Relaxed surfaces of Nb3CN (Fddd)

Miller indices refer to the conventional cell with roughly a = 8.8 Å, b = 6.2 Å, c = 18.7 Å. A slab's termination, or an adsorbate's site, needn't be the most stable one. Unless it was free, the lattice is the bulk crystal's, which may come from another functional.

A (013) slab (20 C, 20 N and 60 Nb atoms), relaxed in r2SCAN:
100
Lattice="8.8766 0 0 0 13.1435 0 0 0 23.6001" pbc="T T F"
C 7.713 1.088 7.302
N 1.072 3.32 7.32
N 5.508 3.299 7.295
C 3.291 5.554 7.266
C 5.602 7.66 7.302
N 3.366 9.891 7.32
N 7.807 9.871 7.295
C 1.147 12.126 7.266
Nb 0.968 1.151 7.546
Nb 5.602 1.2 7.546
Nb 7.709 3.253 7.515
Nb 3.322 3.401 7.524
Nb 1.178 5.414 7.511
Nb 5.429 5.456 7.542
Nb 3.471 7.722 7.546
Nb 7.712 7.772 7.546
Nb 5.606 9.825 7.515
Nb 1.117 9.973 7.524
Nb 3.26 11.986 7.511
Nb 7.886 12.027 7.542
N 1.118 1.093 9.6
N 5.555 1.138 9.601
Nb 7.769 1.062 9.593
Nb 3.312 1.192 9.624
Nb 1.093 3.324 9.58
Nb 5.57 3.308 9.621
C 7.772 3.266 9.588
Nb 3.311 5.474 9.631
C 1.106 5.568 9.596
Nb 5.546 7.634 9.593
N 3.32 7.665 9.6
N 7.76 7.709 9.601
Nb 1.126 7.764 9.624
C 5.543 9.838 9.588
Nb 3.345 9.895 9.58
Nb 7.745 9.88 9.621
Nb 1.127 12.046 9.631
C 3.333 12.139 9.596
Nb 7.777 5.497 9.661
Nb 5.537 12.069 9.661
Nb 5.497 1.148 11.735
Nb 7.818 7.719 11.735
C 3.32 1.147 11.781
Nb 1.148 1.154 11.804
C 5.556 3.362 11.819
Nb 7.729 3.355 11.796
Nb 1.114 5.539 11.762
Nb 5.552 5.542 11.839
N 7.766 5.507 11.796
N 3.327 5.574 11.804
C 1.118 7.719 11.781
Nb 3.29 7.726 11.804
Nb 5.586 9.927 11.796
C 7.759 9.934 11.819
N 1.111 12.145 11.804
Nb 3.324 12.111 11.762
N 5.549 12.079 11.796
Nb 7.763 12.114 11.839
Nb 3.379 3.362 11.865
Nb 1.059 9.933 11.865
Nb 3.339 5.584 13.939
Nb 1.099 12.155 13.939
C 1.105 1.243 14.012
Nb 3.307 1.201 13.979
Nb 7.783 1.186 14.02
Nb 5.564 3.317 13.977
Nb 1.107 3.447 14.007
N 3.322 3.371 13.999
N 7.759 3.416 14
C 5.544 5.513 14.004
Nb 7.749 5.607 13.969
Nb 1.131 7.772 13.979
C 3.333 7.815 14.012
Nb 5.532 7.757 14.02
N 1.116 9.943 13.999
Nb 7.75 9.888 13.977
Nb 3.331 10.019 14.007
N 5.556 9.988 14
C 7.771 12.085 14.004
Nb 5.566 12.178 13.969
Nb 5.555 1.108 16.076
Nb 1.167 1.256 16.086
Nb 3.274 3.309 16.054
Nb 7.909 3.359 16.054
Nb 0.99 5.625 16.058
Nb 5.617 5.666 16.089
Nb 7.76 7.68 16.076
Nb 3.271 7.828 16.086
Nb 1.164 9.881 16.054
Nb 5.406 9.93 16.054
Nb 3.448 12.197 16.058
Nb 7.698 12.238 16.089
N 3.369 1.21 16.305
N 7.805 1.189 16.28
C 1.163 3.421 16.298
C 7.729 5.527 16.334
N 1.069 7.782 16.305
N 5.51 7.761 16.28
C 3.275 9.993 16.298
C 5.585 12.099 16.334

A (100) slab (12 C, 12 N and 36 Nb atoms), relaxed in r2SCAN:
60
Lattice="6.1505 0 0 -3.0753 9.3615 0 0 0 25.9766" pbc="T T F"
C 0.78 5.451 7.289
C 0.757 8.591 7.289
N 0.765 2.304 7.376
N 3.848 2.377 7.376
Nb -0.695 6.997 7.544
Nb 2.233 7.045 7.544
Nb 2.39 0.837 7.578
Nb 5.324 0.854 7.569
Nb -0.711 3.827 7.569
Nb 2.222 3.844 7.578
Nb 0.757 5.451 9.633
N 2.306 6.973 9.613
N -0.768 7.069 9.613
Nb 0.781 8.592 9.633
C 2.29 0.81 9.665
Nb 3.863 2.325 9.698
Nb 0.75 2.356 9.698
C 2.323 3.87 9.665
Nb 3.868 5.457 9.724
Nb -2.33 8.585 9.724
Nb 2.305 0.806 11.822
Nb 2.308 3.874 11.822
Nb 5.395 0.809 11.939
N 0.766 2.314 11.902
N 3.847 2.367 11.902
Nb -0.782 3.872 11.939
C 3.837 5.492 11.879
Nb -0.764 7.017 11.86
Nb 2.302 7.025 11.86
C -2.3 8.55 11.879
Nb 3.858 5.489 14.038
Nb -2.32 8.553 14.038
C 5.375 0.811 14.097
Nb 0.773 2.337 14.117
Nb 3.84 2.344 14.117
C -0.762 3.869 14.097
N -0.771 6.994 14.075
N 2.309 7.048 14.075
Nb 0.767 5.487 14.155
Nb 0.771 8.555 14.155
Nb 2.294 0.77 16.344
Nb 5.405 0.776 16.253
Nb -0.792 3.904 16.253
Nb 2.319 3.911 16.344
C 0.752 5.491 16.311
Nb -0.788 7.037 16.278
Nb 2.326 7.005 16.278
C 0.785 8.551 16.311
N 3.843 2.292 16.363
N 0.77 2.389 16.363
Nb 0.842 2.316 18.432
Nb 3.771 2.365 18.432
Nb 0.853 5.518 18.398
Nb 3.787 5.534 18.407
Nb -2.249 8.508 18.407
Nb 0.685 8.524 18.398
N -0.772 6.984 18.6
N 2.31 7.058 18.6
C 2.318 0.77 18.687
C 2.295 3.91 18.687

A (012) slab (16 C, 16 N and 48 Nb atoms), relaxed in r2SCAN:
80
Lattice="8.8766 0 0 4.4383 11.2012 0 0 0 24.6853" pbc="T T F"
C 7.79 3.446 7.353
Nb 5.761 3.354 7.51
N 5.545 1.365 7.735
Nb 9.829 3.434 7.655
N 1.115 1.362 7.762
Nb 3.304 1.414 7.975
Nb 7.785 1.38 7.95
C 7.743 10.471 8.21
Nb 5.655 10.561 8.46
Nb 9.856 10.584 8.454
C 10.018 8.433 8.583
Nb 12.127 8.465 8.825
Nb 7.898 8.422 8.912
N 3.371 6.381 9.03
N 7.781 6.321 9.066
Nb 10.019 6.347 9.131
Nb 5.582 6.358 9.188
C 5.562 4.216 9.436
Nb 3.359 4.253 9.495
Nb 7.778 4.254 9.454
C 3.341 1.961 9.949
Nb 5.559 1.978 9.949
Nb 1.13 1.95 9.994
N 5.558 11.033 10.468
Nb 7.787 11 10.488
N 9.992 10.996 10.468
Nb 12.19 11.091 10.477
Nb 10.006 8.834 10.929
Nb 5.527 8.891 10.93
C 12.2 8.935 10.876
Nb 3.362 6.73 11.229
C 5.551 6.691 11.222
Nb 7.748 6.73 11.315
Nb 5.567 4.545 11.592
N 3.343 4.567 11.632
N 7.776 4.61 11.643
Nb 9.999 4.649 11.676
C 1.12 2.489 12.106
Nb 3.296 2.473 12.076
Nb 7.811 2.476 12.129
Nb 1.066 0.282 12.556
Nb 5.58 0.285 12.609
C 7.757 0.269 12.579
N 5.539 9.35 13.042
Nb 12.193 9.31 13.01
Nb 7.748 9.414 13.094
N 9.972 9.393 13.053
Nb 5.567 7.23 13.371
Nb 9.953 7.23 13.456
C 7.764 7.268 13.463
C 9.992 5.025 13.81
Nb 3.309 5.126 13.756
Nb 7.788 5.068 13.756
N 7.757 2.926 14.217
Nb 10.001 2.868 14.208
N 3.323 2.963 14.218
Nb 5.528 2.96 14.198
Nb 3.318 0.78 14.737
C 5.535 0.798 14.736
Nb 7.746 0.808 14.691
Nb 5.537 9.706 15.232
C 7.753 9.743 15.25
Nb 9.956 9.706 15.19
Nb 7.733 7.601 15.498
Nb 3.296 7.612 15.554
N 5.534 7.638 15.619
N 9.944 7.578 15.656
Nb 5.417 5.538 15.774
Nb 10.064 5.494 15.861
C 3.296 5.526 16.103
Nb 3.458 3.376 16.231
Nb 7.66 3.398 16.225
C 5.572 3.488 16.475
Nb 5.572 1.344 16.71
Nb 1.091 1.378 16.735
N 7.762 1.396 16.924
N 3.332 1.393 16.95
Nb 12.363 10.525 17.03
Nb 7.554 10.605 17.175
C 5.525 10.514 17.332
